Relaxed structures from a DFT study of Ti on Ru's site at the coherent twin boundary on (10-11) in Ru (P63/mmc)

They can include metastable forms and reference structures, such as a clean host or a free molecule. Learned potentials proposed many of the starting structures, and made any amorphous part.

A guest at one site (Ru251Ti), relaxed in r2SCAN:
252
Lattice="0 -9.7272 0 9.465 4.8636 0 0 0 37.0777" pbc="T T T"
Ru 0 -4.649 0.802
Ru 2.704 -4.649 0.802
Ru 5.409 -4.648 0.803
Ru 8.113 -4.647 0.803
Ru 1.352 0.218 0.803
Ru 4.056 0.217 0.803
Ru 6.761 0.216 0.803
Ru 0 -7.268 1.144
Ru 2.704 -7.268 1.144
Ru 1.352 -2.403 1.143
Ru 4.056 -2.403 1.145
Ru 6.762 -2.402 1.142
Ru 5.407 2.461 1.142
Ru 8.113 2.46 1.145
Ru 0 -0.909 2.847
Ru 2.704 -0.909 2.847
Ru 1.352 -5.773 2.853
Ru 4.056 -5.773 2.85
Ru 6.759 -5.773 2.852
Ru 5.41 -0.91 2.852
Ru 8.114 -0.909 2.85
Ru 1.352 -8.394 3.2
Ru 2.706 -3.529 3.194
Ru 5.406 -3.53 3.199
Ru 8.111 -3.531 3.197
Ru 4.058 1.332 3.197
Ru 6.763 1.333 3.199
Ru 9.463 1.334 3.194
Ru 0 -6.911 4.918
Ru 2.704 -6.911 4.918
Ru 5.409 -6.908 4.918
Ru 1.352 -2.043 4.92
Ru 4.055 -2.041 4.914
Ru 6.76 -2.044 4.918
Ru 8.114 2.823 4.914
Ru 1.352 -4.657 5.25
Ru 4.052 -4.657 5.241
Ru 6.765 -4.659 5.239
Ru 9.458 -4.669 5.236
Ru 2.711 0.194 5.236
Ru 5.404 0.205 5.239
Ru 8.117 0.207 5.241
Ru 1.352 -8.038 6.949
Ru 0.001 -3.165 6.942
Ru 2.703 -3.165 6.942
Ru 5.41 -3.17 6.938
Ru 8.119 -3.163 6.943
Ru 4.05 1.7 6.943
Ru 6.759 1.693 6.938
Ru 5.413 -5.75 7.33
Ru 2.734 -5.735 7.307
Ru 1.352 -0.872 7.348
Ru 4.058 -0.886 7.315
Ru 6.757 -0.886 7.33
Ru 9.435 -0.872 7.307
Ru 8.111 3.977 7.315
Ru 0.004 -9.197 9.217
Ti 1.352 -6.946 9.217
Ru 4.066 -6.943 9.217
Ru 1.352 -4.287 9.217
Ru 4.05 -4.335 9.217
Ru 6.759 -4.321 9.217
Ru 2.717 -2.084 9.217
Ru 5.397 -2.08 9.217
Ru 8.103 -2.079 9.217
Ru 2.7 0.53 9.217
Ru 5.41 0.543 9.217
Ru 8.12 0.528 9.217
Ru 6.773 2.784 9.217
Ru 9.452 2.779 9.217
Ru 5.413 -5.75 11.103
Ru 2.734 -5.735 11.127
Ru 1.352 -0.872 11.086
Ru 4.058 -0.886 11.118
Ru 6.757 -0.886 11.103
Ru 9.435 -0.872 11.127
Ru 8.111 3.977 11.118
Ru 1.352 -8.038 11.484
Ru 0.001 -3.165 11.491
Ru 2.703 -3.165 11.491
Ru 5.41 -3.17 11.495
Ru 8.119 -3.163 11.491
Ru 4.05 1.7 11.491
Ru 6.759 1.693 11.495
Ru 1.352 -4.657 13.184
Ru 4.052 -4.657 13.193
Ru 6.765 -4.659 13.194
Ru 9.458 -4.669 13.197
Ru 2.711 0.194 13.197
Ru 5.404 0.205 13.194
Ru 8.117 0.207 13.193
Ru 0 -6.911 13.516
Ru 2.704 -6.911 13.516
Ru 5.409 -6.908 13.515
Ru 1.352 -2.043 13.513
Ru 4.055 -2.041 13.52
Ru 6.76 -2.044 13.515
Ru 8.114 2.823 13.52
Ru 1.352 -8.394 15.234
Ru 2.706 -3.529 15.239
Ru 5.406 -3.53 15.235
Ru 8.111 -3.531 15.236
Ru 4.058 1.332 15.236
Ru 6.763 1.333 15.235
Ru 9.463 1.334 15.239
Ru 1.352 -5.773 15.58
Ru 4.056 -5.773 15.583
Ru 6.759 -5.773 15.582
Ru 0 -0.909 15.586
Ru 2.704 -0.909 15.586
Ru 5.41 -0.91 15.582
Ru 8.114 -0.909 15.583
Ru 0 -7.268 17.29
Ru 2.704 -7.268 17.29
Ru 1.352 -2.403 17.29
Ru 4.056 -2.403 17.288
Ru 6.762 -2.402 17.292
Ru 5.407 2.461 17.292
Ru 8.113 2.46 17.288
Ru 0 -4.649 17.632
Ru 2.704 -4.649 17.632
Ru 5.409 -4.648 17.63
Ru 8.113 -4.647 17.63
Ru 1.352 0.218 17.63
Ru 4.056 0.217 17.63
Ru 6.761 0.216 17.63
Ru 1.352 -6.138 19.345
Ru 4.058 -6.138 19.343
Ru 6.761 -6.138 19.345
Ru 0 -1.275 19.344
Ru 2.704 -1.275 19.344
Ru 5.408 -1.274 19.345
Ru 8.112 -1.275 19.343
Ru 0 -8.383 19.686
Ru 1.352 -3.519 19.685
Ru 4.056 -3.519 19.685
Ru 6.76 -3.518 19.686
Ru 2.705 1.344 19.686
Ru 5.409 1.345 19.686
Ru 8.113 1.344 19.685
Ru 0.001 -5.013 21.392
Ru 2.704 -5.013 21.392
Ru 5.408 -5.013 21.393
Ru 8.113 -5.014 21.392
Ru 1.352 -0.15 21.392
Ru 4.057 -0.151 21.392
Ru 6.761 -0.15 21.393
Ru 1.352 -7.255 21.739
Ru 4.056 -7.256 21.738
Ru 0 -2.392 21.739
Ru 2.704 -2.392 21.739
Ru 5.408 -2.392 21.739
Ru 8.113 -2.392 21.738
Ru 6.761 2.471 21.739
Ru 0 -8.742 23.459
Ru 1.352 -3.878 23.459
Ru 4.057 -3.878 23.459
Ru 6.761 -3.878 23.459
Ru 2.704 0.985 23.459
Ru 5.409 0.985 23.459
Ru 8.113 0.985 23.459
Ru 0 -6.125 23.78
Ru 2.704 -6.125 23.78
Ru 5.409 -6.125 23.78
Ru 1.352 -1.261 23.78
Ru 4.057 -1.261 23.779
Ru 6.761 -1.261 23.78
Ru 8.113 3.603 23.779
Ru 1.352 -7.614 25.479
Ru 4.056 -7.615 25.479
Ru 0 -2.751 25.479
Ru 2.704 -2.751 25.479
Ru 5.409 -2.751 25.479
Ru 8.113 -2.751 25.479
Ru 6.761 2.113 25.479
Ru 1.352 -5.036 25.869
Ru 4.056 -5.036 25.869
Ru 6.761 -5.036 25.869
Ru 0 -0.173 25.869
Ru 2.704 -0.173 25.869
Ru 5.408 -0.173 25.869
Ru 8.113 -0.173 25.869
Ru 1.352 -8.706 27.756
Ru 0 -6.466 27.756
Ru 2.704 -6.466 27.756
Ru 5.409 -6.466 27.756
Ru 0 -3.843 27.756
Ru 2.705 -3.843 27.756
Ru 5.408 -3.842 27.756
Ru 8.113 -3.842 27.756
Ru 1.352 -1.603 27.756
Ru 4.056 -1.602 27.756
Ru 6.761 -1.602 27.756
Ru 4.056 1.021 27.756
Ru 6.761 1.021 27.756
Ru 8.113 3.261 27.756
Ru 1.352 -5.036 29.642
Ru 4.056 -5.036 29.642
Ru 6.761 -5.036 29.642
Ru 0 -0.173 29.642
Ru 2.704 -0.173 29.642
Ru 5.408 -0.173 29.642
Ru 8.113 -0.173 29.642
Ru 1.352 -7.614 30.032
Ru 4.056 -7.615 30.032
Ru 0 -2.751 30.032
Ru 2.704 -2.751 30.032
Ru 5.409 -2.751 30.032
Ru 8.113 -2.751 30.032
Ru 6.761 2.113 30.032
Ru 0 -6.125 31.731
Ru 2.704 -6.125 31.731
Ru 5.409 -6.125 31.731
Ru 1.352 -1.261 31.731
Ru 4.057 -1.261 31.732
Ru 6.761 -1.261 31.731
Ru 8.113 3.603 31.732
Ru 0 -8.742 32.052
Ru 1.352 -3.878 32.052
Ru 4.057 -3.878 32.052
Ru 6.761 -3.878 32.052
Ru 2.704 0.985 32.052
Ru 5.409 0.985 32.052
Ru 8.113 0.985 32.052
Ru 1.352 -7.255 33.773
Ru 4.056 -7.256 33.773
Ru 0 -2.392 33.772
Ru 2.704 -2.392 33.772
Ru 5.408 -2.392 33.772
Ru 8.113 -2.392 33.773
Ru 6.761 2.471 33.772
Ru 0.001 -5.013 34.119
Ru 2.704 -5.013 34.119
Ru 5.408 -5.013 34.119
Ru 8.113 -5.014 34.12
Ru 1.352 -0.15 34.119
Ru 4.057 -0.151 34.12
Ru 6.761 -0.15 34.119
Ru 0 -8.383 35.825
Ru 1.352 -3.519 35.826
Ru 4.056 -3.519 35.826
Ru 6.76 -3.518 35.825
Ru 2.705 1.344 35.825
Ru 5.409 1.345 35.825
Ru 8.113 1.344 35.826
Ru 1.352 -6.138 36.166
Ru 4.058 -6.138 36.168
Ru 6.761 -6.138 36.166
Ru 0 -1.275 36.167
Ru 2.704 -1.275 36.167
Ru 5.408 -1.274 36.166
Ru 8.112 -1.275 36.168

A guest at one site (Ru251Ti), relaxed in r2SCAN:
252
Lattice="0 -9.7272 0 9.465 4.8636 0 0 0 37.0777" pbc="T T T"
Ru 0 -4.648 0.8
Ru 2.704 -4.647 0.8
Ru 5.409 -4.648 0.8
Ru 8.113 -4.647 0.799
Ru 1.352 0.216 0.8
Ru 4.056 0.216 0.8
Ru 6.76 0.216 0.799
Ru 0 -7.267 1.141
Ru 2.704 -7.265 1.142
Ru 1.352 -2.403 1.141
Ru 4.056 -2.403 1.141
Ru 6.762 -2.404 1.141
Ru 5.408 2.46 1.141
Ru 8.112 2.46 1.141
Ru 1.352 -5.772 2.845
Ru 4.057 -5.772 2.845
Ru -0.001 -0.909 2.846
Ru 2.704 -0.905 2.85
Ru 5.409 -0.909 2.846
Ru 6.76 -5.775 2.851
Ru 8.114 -0.911 2.851
Ru 1.351 -8.394 3.194
Ru -0.001 -3.532 3.192
Ru 2.704 -3.527 3.196
Ru 5.409 -3.532 3.192
Ru 8.11 -3.531 3.194
Ru 4.057 1.333 3.194
Ru 6.763 1.333 3.194
Ru 2.704 -6.902 4.918
Ru 5.412 -6.907 4.915
Ru 1.352 -2.048 4.904
Ru 4.057 -2.048 4.904
Ru 6.758 -2.046 4.912
Ru 9.461 -2.043 4.915
Ru 8.116 2.818 4.912
Ru 1.351 -4.66 5.235
Ru 4.058 -4.66 5.235
Ru 6.764 -4.659 5.238
Ru 9.464 -4.659 5.233
Ru 2.704 0.205 5.242
Ru 5.41 0.204 5.233
Ru 8.109 0.204 5.238
Ru 1.352 -8.028 6.928
Ru 0 -3.176 6.943
Ru 2.704 -3.155 6.933
Ru 5.409 -3.176 6.943
Ru 8.117 -3.169 6.943
Ru 4.057 1.699 6.928
Ru 6.756 1.695 6.943
Ru 2.704 -5.755 7.332
Ru 0 -5.745 7.325
Ru 5.408 -5.745 7.325
Ru 1.343 -0.902 7.303
Ru 4.065 -0.902 7.303
Ru 6.76 -0.885 7.325
Ru 8.113 3.979 7.325
Ru 1.358 -6.934 9.217
Ru 4.051 -6.934 9.217
Ru 1.332 -4.31 9.217
Ru 4.076 -4.31 9.217
Ru 6.752 -4.31 9.217
Ru 9.448 -4.317 9.217
Ru 0.008 -2.061 9.217
Ru 2.704 -2.097 9.217
Ru 5.4 -2.061 9.217
Ru 8.112 -2.071 9.217
Ti 2.704 0.541 9.217
Ru 5.426 0.547 9.217
Ru 8.121 0.553 9.217
Ru 6.761 2.793 9.217
Ru 2.704 -5.755 11.101
Ru 0 -5.745 11.108
Ru 5.408 -5.745 11.108
Ru 1.343 -0.902 11.131
Ru 4.065 -0.902 11.131
Ru 6.76 -0.885 11.108
Ru 8.113 3.979 11.108
Ru 1.352 -8.028 11.506
Ru 0 -3.176 11.49
Ru 2.704 -3.155 11.5
Ru 5.409 -3.176 11.49
Ru 8.117 -3.169 11.491
Ru 4.057 1.699 11.506
Ru 6.756 1.695 11.491
Ru 1.351 -4.66 13.198
Ru 4.058 -4.66 13.198
Ru 6.764 -4.659 13.195
Ru 9.464 -4.659 13.2
Ru 2.704 0.205 13.192
Ru 5.41 0.204 13.2
Ru 8.109 0.204 13.195
Ru 2.704 -6.902 13.515
Ru 5.412 -6.907 13.519
Ru 1.352 -2.048 13.529
Ru 4.057 -2.048 13.529
Ru 6.758 -2.046 13.521
Ru 9.461 -2.043 13.519
Ru 8.116 2.818 13.521
Ru 1.351 -8.394 15.24
Ru -0.001 -3.532 15.241
Ru 2.704 -3.527 15.237
Ru 5.409 -3.532 15.241
Ru 8.11 -3.531 15.24
Ru 4.057 1.333 15.24
Ru 6.763 1.333 15.24
Ru 1.352 -5.772 15.589
Ru 4.057 -5.772 15.589
Ru 6.76 -5.775 15.582
Ru -0.001 -0.909 15.588
Ru 2.704 -0.905 15.583
Ru 5.409 -0.909 15.588
Ru 8.114 -0.911 15.582
Ru 0 -7.267 17.292
Ru 2.704 -7.265 17.292
Ru 1.352 -2.403 17.293
Ru 4.056 -2.403 17.293
Ru 6.762 -2.404 17.293
Ru 5.408 2.46 17.292
Ru 8.112 2.46 17.293
Ru 0 -4.648 17.633
Ru 2.704 -4.647 17.633
Ru 5.409 -4.648 17.633
Ru 8.113 -4.647 17.635
Ru 1.352 0.216 17.633
Ru 4.056 0.216 17.633
Ru 6.76 0.216 17.635
Ru 1.352 -6.139 19.346
Ru 4.057 -6.139 19.346
Ru 6.761 -6.137 19.347
Ru 0.001 -1.275 19.346
Ru 2.704 -1.273 19.346
Ru 5.408 -1.275 19.346
Ru 8.113 -1.274 19.347
Ru -0.001 -8.383 19.686
Ru 1.352 -3.519 19.688
Ru 4.056 -3.519 19.688
Ru 6.76 -3.519 19.688
Ru 2.704 1.344 19.688
Ru 5.409 1.344 19.686
Ru 8.113 1.345 19.688
Ru 0 -5.014 21.394
Ru 2.704 -5.013 21.394
Ru 5.408 -5.014 21.394
Ru 8.113 -5.014 21.394
Ru 1.352 -0.15 21.394
Ru 4.057 -0.15 21.394
Ru 6.761 -0.15 21.394
Ru 1.353 -7.256 21.74
Ru 4.056 -7.256 21.74
Ru 0 -2.392 21.74
Ru 2.704 -2.392 21.74
Ru 5.409 -2.392 21.74
Ru 8.113 -2.392 21.74
Ru 6.76 2.471 21.74
Ru 0 -8.742 23.46
Ru 1.352 -3.878 23.46
Ru 4.057 -3.878 23.46
Ru 6.761 -3.878 23.46
Ru 2.704 0.986 23.46
Ru 5.408 0.985 23.46
Ru 8.113 0.985 23.46
Ru 0 -6.125 23.781
Ru 2.704 -6.125 23.781
Ru 5.409 -6.125 23.781
Ru 1.352 -1.261 23.781
Ru 4.056 -1.261 23.781
Ru 6.761 -1.261 23.781
Ru 8.113 3.603 23.781
Ru 1.352 -7.614 25.48
Ru 4.057 -7.614 25.48
Ru 0 -2.751 25.479
Ru 2.704 -2.751 25.48
Ru 5.408 -2.751 25.479
Ru 8.113 -2.751 25.48
Ru 6.761 2.113 25.48
Ru 1.352 -5.036 25.87
Ru 4.056 -5.036 25.87
Ru 6.761 -5.036 25.87
Ru 0 -0.173 25.87
Ru 2.704 -0.173 25.87
Ru 5.409 -0.173 25.87
Ru 8.113 -0.173 25.87
Ru 1.352 -8.706 27.756
Ru 0 -6.466 27.756
Ru 2.704 -6.466 27.756
Ru 5.408 -6.466 27.756
Ru 0 -3.842 27.756
Ru 2.704 -3.843 27.756
Ru 5.408 -3.842 27.756
Ru 8.113 -3.843 27.756
Ru 1.352 -1.602 27.756
Ru 4.056 -1.602 27.756
Ru 6.761 -1.602 27.756
Ru 4.057 1.021 27.756
Ru 6.76 1.021 27.756
Ru 8.112 3.261 27.756
Ru 1.352 -5.036 29.642
Ru 4.056 -5.036 29.642
Ru 6.761 -5.036 29.641
Ru 0 -0.173 29.642
Ru 2.704 -0.173 29.641
Ru 5.409 -0.173 29.642
Ru 8.113 -0.173 29.641
Ru 1.352 -7.614 30.031
Ru 4.057 -7.614 30.031
Ru 0 -2.751 30.032
Ru 2.704 -2.751 30.031
Ru 5.408 -2.751 30.032
Ru 8.113 -2.751 30.032
Ru 6.761 2.113 30.032
Ru 0 -6.125 31.73
Ru 2.704 -6.125 31.73
Ru 5.409 -6.125 31.73
Ru 1.352 -1.261 31.73
Ru 4.056 -1.261 31.73
Ru 6.761 -1.261 31.73
Ru 8.113 3.603 31.73
Ru 0 -8.742 32.051
Ru 1.352 -3.878 32.051
Ru 4.057 -3.878 32.051
Ru 6.761 -3.878 32.051
Ru 2.704 0.986 32.051
Ru 5.408 0.985 32.051
Ru 8.113 0.985 32.051
Ru 1.353 -7.256 33.771
Ru 4.056 -7.256 33.771
Ru 0 -2.392 33.771
Ru 2.704 -2.392 33.771
Ru 5.409 -2.392 33.771
Ru 8.113 -2.392 33.771
Ru 6.76 2.471 33.771
Ru 0 -5.014 34.117
Ru 2.704 -5.013 34.117
Ru 5.408 -5.014 34.117
Ru 8.113 -5.014 34.117
Ru 1.352 -0.15 34.117
Ru 4.057 -0.15 34.117
Ru 6.761 -0.15 34.117
Ru -0.001 -8.383 35.825
Ru 1.352 -3.519 35.824
Ru 4.056 -3.519 35.824
Ru 6.76 -3.519 35.823
Ru 2.704 1.344 35.823
Ru 5.409 1.344 35.825
Ru 8.113 1.345 35.823
Ru 1.352 -6.139 36.165
Ru 4.057 -6.139 36.165
Ru 6.761 -6.137 36.165
Ru 0.001 -1.275 36.165
Ru 2.704 -1.273 36.166
Ru 5.408 -1.275 36.165
Ru 8.113 -1.274 36.165

A guest at one site (Ru251Ti), relaxed in r2SCAN:
252
Lattice="0 -9.7272 0 9.465 4.8636 0 0 0 37.0777" pbc="T T T"
Ru 8.112 -4.65 0.802
Ru 0 -4.648 0.8
Ru 2.704 -4.65 0.804
Ru 5.408 -4.648 0.8
Ru 1.352 0.214 0.799
Ru 4.056 0.214 0.799
Ru 6.762 0.213 0.802
Ru 2.704 -7.267 1.143
Ru 1.351 -2.405 1.141
Ru 4.057 -2.405 1.141
Ru 6.758 -2.405 1.145
Ru 9.463 -2.404 1.142
Ru 5.411 2.46 1.142
Ru 8.116 2.459 1.145
Ru 1.351 -5.776 2.848
Ru 4.057 -5.776 2.848
Ru 6.761 -5.77 2.85
Ru 0.001 -0.905 2.85
Ru 5.408 -0.905 2.85
Ru 8.113 -0.907 2.85
Ru 2.704 -0.907 2.852
Ru 1.346 -8.402 3.194
Ru 0.001 -3.528 3.191
Ru 2.704 -3.524 3.202
Ru 5.408 -3.528 3.191
Ru 8.116 -3.528 3.197
Ru 4.062 1.325 3.194
Ru 6.757 1.335 3.197
Ru 0.006 -6.908 4.926
Ru 2.704 -6.919 4.912
Ru 5.403 -6.908 4.926
Ru 1.352 -2.042 4.918
Ru 4.057 -2.042 4.918
Ru 6.761 -2.047 4.917
Ru 8.112 2.817 4.917
Ru 1.337 -4.66 5.234
Ru 4.072 -4.66 5.234
Ru 6.757 -4.662 5.239
Ru 9.462 -4.664 5.229
Ru 5.411 0.2 5.229
Ru 8.116 0.202 5.239
Ru 2.704 0.218 5.253
Ru 1.341 -8.047 6.94
Ru 0.003 -3.176 6.94
Ru 5.406 -3.176 6.94
Ru 8.109 -3.171 6.939
Ru 2.704 -3.136 6.948
Ru 4.067 1.68 6.94
Ru 6.764 1.693 6.939
Ti 2.704 -5.696 7.307
Ru 5.428 -5.744 7.321
Ru 1.34 -0.882 7.336
Ru 4.069 -0.882 7.336
Ru 6.757 -0.883 7.33
Ru 9.445 -0.88 7.321
Ru 8.116 3.98 7.33
Ru 0.003 -9.184 9.214
Ru 1.363 -6.941 9.215
Ru 4.045 -6.941 9.215
Ru 6.759 -4.32 9.22
Ru 2.704 -2.072 9.221
Ru 5.416 -2.073 9.216
Ru 8.113 -2.082 9.218
Ru 5.406 0.543 9.214
Ru 8.115 0.543 9.22
Ru 2.704 0.558 9.222
Ru 6.761 2.782 9.218
Ru 9.457 2.791 9.216
Ru 1.353 -4.297 9.261
Ru 4.055 -4.297 9.261
Ru 5.41 -5.751 11.106
Ru 2.704 -5.74 11.093
Ru 1.351 -0.887 11.107
Ru 4.057 -0.887 11.107
Ru 6.762 -0.887 11.11
Ru 9.463 -0.888 11.106
Ru 8.112 3.976 11.11
Ru 1.354 -8.037 11.497
Ru 2.704 -3.166 11.492
Ru 5.411 -3.171 11.494
Ru 8.115 -3.17 11.498
Ru 4.055 1.69 11.497
Ru 6.759 1.693 11.498
Ru 9.463 1.693 11.494
Ru 1.352 -4.661 13.197
Ru 4.057 -4.661 13.197
Ru 6.761 -4.662 13.195
Ru 9.463 -4.661 13.197
Ru 2.704 0.211 13.189
Ru 5.411 0.203 13.197
Ru 8.113 0.202 13.195
Ru 0 -6.908 13.517
Ru 2.704 -6.905 13.514
Ru 5.408 -6.908 13.517
Ru 1.352 -2.041 13.52
Ru 4.057 -2.041 13.52
Ru 6.76 -2.045 13.516
Ru 8.114 2.819 13.516
Ru 1.352 -8.392 15.236
Ru 0.001 -3.53 15.237
Ru 2.704 -3.529 15.236
Ru 5.407 -3.53 15.237
Ru 8.112 -3.53 15.237
Ru 4.057 1.335 15.236
Ru 6.762 1.333 15.237
Ru 1.353 -5.773 15.584
Ru 4.056 -5.773 15.584
Ru 6.76 -5.771 15.584
Ru 0 -0.908 15.583
Ru 2.704 -0.907 15.58
Ru 5.408 -0.908 15.583
Ru 8.114 -0.908 15.584
Ru 0 -7.267 17.29
Ru 2.704 -7.266 17.29
Ru 1.352 -2.404 17.29
Ru 4.057 -2.404 17.29
Ru 6.761 -2.403 17.29
Ru 5.408 2.46 17.29
Ru 8.113 2.461 17.29
Ru 0 -4.648 17.631
Ru 2.704 -4.647 17.631
Ru 5.409 -4.648 17.631
Ru 8.113 -4.648 17.632
Ru 1.352 0.216 17.631
Ru 4.056 0.216 17.631
Ru 6.761 0.216 17.632
Ru 1.352 -6.138 19.344
Ru 4.057 -6.138 19.344
Ru 6.761 -6.138 19.345
Ru 0.001 -1.274 19.344
Ru 2.704 -1.274 19.344
Ru 5.408 -1.274 19.344
Ru 8.113 -1.274 19.345
Ru 0 -8.383 19.685
Ru 1.353 -3.519 19.685
Ru 4.056 -3.519 19.685
Ru 6.76 -3.519 19.685
Ru 2.704 1.345 19.685
Ru 5.409 1.345 19.685
Ru 8.113 1.345 19.685
Ru 0 -5.014 21.392
Ru 2.704 -5.014 21.392
Ru 5.408 -5.014 21.392
Ru 8.113 -5.014 21.392
Ru 1.352 -0.15 21.392
Ru 4.057 -0.15 21.392
Ru 6.761 -0.15 21.392
Ru 1.352 -7.256 21.739
Ru 4.056 -7.256 21.739
Ru 0 -2.392 21.738
Ru 2.704 -2.392 21.738
Ru 5.409 -2.392 21.738
Ru 8.113 -2.392 21.739
Ru 6.76 2.471 21.739
Ru 0 -8.742 23.459
Ru 1.352 -3.878 23.459
Ru 4.056 -3.878 23.459
Ru 6.761 -3.878 23.459
Ru 2.704 0.986 23.459
Ru 5.408 0.985 23.459
Ru 8.113 0.985 23.459
Ru 0 -6.125 23.779
Ru 2.704 -6.125 23.779
Ru 5.409 -6.125 23.779
Ru 1.352 -1.261 23.78
Ru 4.056 -1.261 23.78
Ru 6.761 -1.261 23.779
Ru 8.113 3.603 23.779
Ru 1.352 -7.614 25.478
Ru 4.056 -7.614 25.478
Ru 0 -2.751 25.478
Ru 2.704 -2.751 25.479
Ru 5.408 -2.751 25.478
Ru 8.113 -2.751 25.478
Ru 6.761 2.113 25.478
Ru 1.352 -5.037 25.869
Ru 4.056 -5.037 25.869
Ru 6.761 -5.037 25.869
Ru 0 -0.173 25.869
Ru 2.704 -0.173 25.869
Ru 5.409 -0.173 25.869
Ru 8.113 -0.173 25.869
Ru 1.352 -8.706 27.755
Ru 0 -6.466 27.754
Ru 2.704 -6.466 27.755
Ru 5.408 -6.466 27.754
Ru 0 -3.843 27.755
Ru 2.704 -3.843 27.755
Ru 5.408 -3.843 27.755
Ru 8.113 -3.843 27.755
Ru 1.352 -1.603 27.755
Ru 4.056 -1.603 27.755
Ru 6.761 -1.603 27.755
Ru 4.057 1.021 27.755
Ru 6.761 1.021 27.755
Ru 8.113 3.261 27.755
Ru 1.352 -5.037 29.641
Ru 4.056 -5.037 29.641
Ru 6.761 -5.037 29.641
Ru 0 -0.173 29.641
Ru 2.704 -0.173 29.64
Ru 5.409 -0.173 29.641
Ru 8.113 -0.173 29.641
Ru 1.352 -7.615 30.032
Ru 4.056 -7.615 30.032
Ru 0 -2.752 30.031
Ru 2.704 -2.752 30.032
Ru 5.409 -2.752 30.031
Ru 8.113 -2.752 30.031
Ru 6.761 2.112 30.031
Ru 0 -6.125 31.731
Ru 2.704 -6.125 31.73
Ru 5.408 -6.125 31.731
Ru 1.352 -1.262 31.73
Ru 4.057 -1.262 31.73
Ru 6.761 -1.262 31.73
Ru 8.113 3.602 31.73
Ru 0 -8.743 32.051
Ru 1.352 -3.879 32.051
Ru 4.056 -3.879 32.051
Ru 6.761 -3.879 32.051
Ru 2.704 0.985 32.05
Ru 5.409 0.984 32.051
Ru 8.113 0.985 32.051
Ru 1.352 -7.257 33.771
Ru 4.057 -7.257 33.771
Ru 0 -2.393 33.772
Ru 2.704 -2.393 33.771
Ru 5.408 -2.393 33.772
Ru 8.113 -2.393 33.771
Ru 6.761 2.471 33.771
Ru -0.001 -5.015 34.119
Ru 2.704 -5.014 34.117
Ru 5.409 -5.015 34.119
Ru 8.113 -5.015 34.117
Ru 1.352 -0.152 34.118
Ru 4.057 -0.152 34.118
Ru 6.761 -0.151 34.117
Ru 0 -8.383 35.826
Ru 1.352 -3.521 35.824
Ru 4.056 -3.521 35.824
Ru 6.761 -3.52 35.825
Ru 2.704 1.344 35.824
Ru 5.409 1.344 35.826
Ru 8.112 1.343 35.825
Ru 1.352 -6.14 36.167
Ru 4.056 -6.14 36.167
Ru 6.76 -6.139 36.164
Ru 0.001 -1.276 36.167
Ru 2.704 -1.276 36.164
Ru 5.408 -1.276 36.167
Ru 8.114 -1.275 36.164
